Relaxed surfaces of AgPtO2 (P2/m)

Miller indices refer to the conventional cell with roughly a = 6.3 Å, b = 3.1 Å, c = 6.4 Å, beta = 117.7°. A slab's termination, or an adsorbate's site, needn't be the most stable one. Unless it was free, the lattice is the bulk crystal's, which may come from another functional.

A (100) slab (8 Ag, 16 O and 8 Pt atoms), relaxed in r2SCAN:
32
Lattice="6.1825 0 0 0 6.3577 0 0 0 25.4564" pbc="T T F"
Ag 0 2.859 7.48
Ag 0 0.248 7.564
O 0 4.739 8.667
O 3.091 4.872 8.715
O 1.568 2.662 9.569
O 4.614 2.662 9.569
Pt 0 1.454 10.012
Pt 3.091 1.452 10.036
Pt 1.566 4.629 9.958
Pt 4.616 4.629 9.958
O 1.54 0.23 10.444
O 4.642 0.23 10.444
O 0 4.425 11.267
O 3.091 4.497 11.271
Ag 0 2.884 12.73
Ag 3.091 2.922 12.727
Ag 0 6.028 12.738
Ag 3.091 6.136 12.718
O 0 1.309 14.186
O 3.091 1.381 14.19
O 1.551 5.576 15.012
O 4.632 5.576 15.012
Pt 0 4.354 15.42
Pt 3.091 4.352 15.444
Pt 1.525 1.176 15.499
Pt 4.658 1.176 15.499
O 1.523 3.144 15.887
O 4.66 3.144 15.887
O 0 0.934 16.741
O 3.091 1.067 16.79
Ag 3.091 5.558 17.893
Ag 3.091 2.947 17.976

A (100) slab with H added as an adsorbate (8 Ag, 1 H, 16 O and 8 Pt atoms), relaxed in r2SCAN with the first 20 atoms held:
33
Lattice="6.1825 0 0 0 6.3577 0 0 0 25.4564" pbc="T T F"
Ag 0 2.859 6.23
Ag 0 0.248 6.314
O 0 4.739 7.417
O 3.091 4.872 7.465
O 1.568 2.662 8.319
O 4.614 2.662 8.319
Pt 1.566 4.629 8.708
Pt 4.616 4.629 8.708
Pt 0 1.454 8.762
Pt 3.091 1.452 8.786
O 1.54 0.23 9.194
O 4.642 0.23 9.194
O 0 4.425 10.017
O 3.091 4.497 10.021
Ag 0 2.884 11.48
Ag 3.091 2.922 11.477
Ag 0 6.028 11.488
Ag 3.091 6.136 11.468
O 0 1.309 12.936
O 3.091 1.381 12.94
O 1.558 5.556 13.726
O 4.625 5.556 13.726
Pt 1.555 1.165 14.232
Pt 4.627 1.165 14.232
Pt 0 4.332 14.177
Pt 3.091 4.329 14.196
O 1.528 3.129 14.679
O 4.654 3.129 14.679
O 0 0.895 15.55
O 3.091 1.033 15.536
H 0 6.285 15.711
Ag 3.091 5.521 16.729
Ag 3.09 2.909 16.831

A (100) slab with H added as an adsorbate (8 Ag, 1 H, 16 O and 8 Pt atoms), relaxed in r2SCAN with the first 20 atoms held:
33
Lattice="6.1825 0 0 0 6.3577 0 0 0 25.4564" pbc="T T F"
Ag 0 2.859 6.23
Ag 0 0.248 6.314
O 0 4.739 7.417
O 3.091 4.872 7.465
O 1.568 2.662 8.319
O 4.614 2.662 8.319
Pt 1.566 4.629 8.708
Pt 4.616 4.629 8.708
Pt 0 1.454 8.762
Pt 3.091 1.452 8.786
O 1.54 0.23 9.194
O 4.642 0.23 9.194
O 0 4.425 10.017
O 3.091 4.497 10.021
Ag 0 2.884 11.48
Ag 3.091 2.922 11.477
Ag 0 6.028 11.488
Ag 3.091 6.136 11.468
O 0 1.309 12.936
O 3.091 1.381 12.94
O 1.545 5.596 13.792
O 4.637 5.597 13.79
Pt 0 4.365 14.145
Pt 3.091 4.364 14.139
Pt 1.527 1.195 14.248
Pt 4.656 1.195 14.248
O 1.53 3.164 14.576
O 4.653 3.164 14.574
O 0 0.974 15.475
O 3.092 1.093 15.561
Ag 3.094 2.941 16.841
Ag 3.098 5.639 16.777
H 3.104 4.319 17.91

A (100) slab (8 Ag, 16 O and 8 Pt atoms), relaxed in HSE06+D4 with the first 20 atoms held:
32
Lattice="6.1825 0 0 0 6.3577 0 0 0 25.4564" pbc="T T F"
Ag 0 2.859 6.23
Ag 0 0.248 6.314
O 0 4.739 7.417
O 3.091 4.872 7.465
O 1.568 2.662 8.319
O 4.614 2.662 8.319
Pt 1.566 4.629 8.708
Pt 4.616 4.629 8.708
Pt 0 1.454 8.762
Pt 3.091 1.452 8.786
O 1.54 0.23 9.194
O 4.642 0.23 9.194
O 0 4.425 10.017
O 3.091 4.497 10.021
Ag 0 2.884 11.48
Ag 3.091 2.922 11.477
Ag 0 6.028 11.488
Ag 3.091 6.136 11.468
O 0 1.309 12.936
O 3.091 1.381 12.94
O 1.553 5.586 13.794
O 4.629 5.586 13.794
Pt 1.522 1.184 14.22
Pt 4.66 1.184 14.22
Pt 0 4.366 14.163
Pt 3.091 4.361 14.177
O 1.529 3.146 14.57
O 4.653 3.146 14.57
O 0 0.966 15.462
O 3.091 1.08 15.489
Ag 3.091 2.95 16.62
Ag 3.091 5.594 16.564

A (100) slab with H added as an adsorbate (8 Ag, 1 H, 16 O and 8 Pt atoms), relaxed in HSE06+D4 with the first 20 atoms held:
33
Lattice="6.1825 0 0 0 6.3577 0 0 0 25.4564" pbc="T T F"
Ag 0 2.859 6.23
Ag 0 0.248 6.314
O 0 4.739 7.417
O 3.091 4.872 7.465
O 1.568 2.662 8.319
O 4.614 2.662 8.319
Pt 1.566 4.629 8.708
Pt 4.616 4.629 8.708
Pt 0 1.454 8.762
Pt 3.091 1.452 8.786
O 1.54 0.23 9.194
O 4.642 0.23 9.194
O 0 4.425 10.017
O 3.091 4.497 10.021
Ag 0 2.884 11.48
Ag 3.091 2.922 11.477
Ag 0 6.028 11.488
Ag 3.091 6.136 11.468
O 0 1.309 12.936
O 3.091 1.381 12.94
O 1.557 5.569 13.758
O 4.625 5.569 13.758
Pt 1.556 1.171 14.197
Pt 4.626 1.171 14.197
Pt 0 4.339 14.154
Pt 3.091 4.34 14.169
O 1.535 3.127 14.593
O 4.648 3.127 14.593
O 0 0.901 15.481
O 3.091 1.038 15.471
H 0 6.297 15.647
Ag 3.091 5.561 16.709
Ag 3.091 2.903 16.766
